Relaxed structures: Fm-3m Au(100) on Fm-3m NiO(100)

2 cells of Au(100) on 1 of NiO(100), with [011] along [011]; the film is strained by +1.0% and +0.8% in the plane and −1.6% along its normal. The learned potential PET-MAD placed the film on the substrate, for up to three pairs of terminations. DFT then relaxed up to 6 Å on each side of the interface, with the rest of the substrate held and the rest of the film rigid, and the same atoms of each slab alone.

The interface (12 Au, 18 Ni and 18 O atoms), relaxed in r2SCAN+rVV10:
48
Lattice="2.9364 0 0 0 5.8625 0 0 0 43.2" pbc="T T F"
O 1.466 1.442 6.826
Ni 2.934 2.907 6.84
O 1.465 4.373 6.826
Ni 2.934 5.839 6.838
Ni 1.465 1.441 8.936
Ni 1.466 4.372 8.936
O 2.933 2.906 8.958
O 2.934 5.838 8.955
Ni 2.935 2.906 11.04
Ni 2.935 5.838 11.039
O 1.467 1.441 11.058
O 1.467 4.372 11.058
Ni 1.468 1.44 13.149
O 0 2.906 13.149
Ni 1.468 4.371 13.149
O 0 5.837 13.149
O 1.468 1.445 15.224
Ni 0 2.911 15.224
O 1.468 4.376 15.224
Ni 0 5.842 15.224
Ni 1.468 1.45 17.298
O 0 2.916 17.298
Ni 1.468 4.382 17.298
O 0 5.847 17.298
O 1.467 1.452 19.385
Ni 2.935 2.918 19.392
O 1.467 4.384 19.385
Ni 2.935 5.849 19.392
Ni 1.466 1.459 21.476
O 2.934 2.923 21.485
Ni 1.466 4.39 21.476
O 2.934 5.854 21.485
O 1.463 1.468 23.5
O 1.463 4.399 23.5
Ni 2.931 0.001 23.597
Ni 2.931 2.933 23.597
Au 1.527 1.413 26.084
Au 1.527 4.345 26.084
Au 0.047 2.888 28.085
Au 0.047 5.819 28.085
Au 1.51 1.427 30.119
Au 1.51 4.358 30.119
Au 0.039 2.892 32.138
Au 0.039 5.824 32.138
Au 1.504 1.42 34.171
Au 1.504 4.351 34.171
Au 0.038 2.886 36.171
Au 0.038 5.818 36.171

The slab of Fm-3m NiO(100) alone (18 Ni and 18 O atoms), relaxed in r2SCAN+rVV10:
36
Lattice="2.9364 0 0 0 5.8625 0 0 0 30.24" pbc="T T F"
O 1.466 1.442 6.722
Ni 2.934 2.907 6.736
O 1.465 4.373 6.721
Ni 2.934 5.839 6.733
Ni 1.465 1.441 8.832
Ni 1.466 4.372 8.832
O 2.933 2.906 8.854
O 2.934 5.838 8.85
Ni 2.935 2.906 10.936
Ni 2.935 5.838 10.935
O 1.467 1.441 10.953
O 1.467 4.372 10.954
Ni 1.468 1.44 13.045
O 0 2.906 13.045
Ni 1.468 4.371 13.045
O 0 5.837 13.045
O 1.468 1.445 15.119
Ni 0 2.911 15.119
O 1.468 4.376 15.119
Ni 0 5.842 15.119
Ni 1.468 1.45 17.194
O 0 2.916 17.194
Ni 1.468 4.382 17.194
O 0 5.847 17.194
O 1.469 1.45 19.28
Ni 0 2.916 19.283
O 1.468 4.382 19.28
Ni 0 5.847 19.284
Ni 1.469 1.452 21.378
O 0.001 2.916 21.364
Ni 1.469 4.383 21.378
O 0.001 5.847 21.364
O 1.47 1.459 23.435
Ni 0.002 2.929 23.419
O 1.47 4.391 23.435
Ni 0.002 5.86 23.419

The strained slab of Fm-3m Au(100) alone (12 Au atoms), relaxed in r2SCAN+rVV10:
12
Lattice="2.9364 0 0 0 5.8625 0 0 0 24" pbc="T T F"
Au 1.504 1.425 6.994
Au 1.504 4.356 6.994
Au 0.035 2.891 8.972
Au 0.036 5.822 8.971
Au 1.501 1.426 10.991
Au 1.502 4.357 10.991
Au 0.031 2.891 13.011
Au 0.031 5.822 13.011
Au 1.496 1.418 15.044
Au 1.496 4.349 15.044
Au 0.03 2.885 17.044
Au 0.03 5.816 17.044
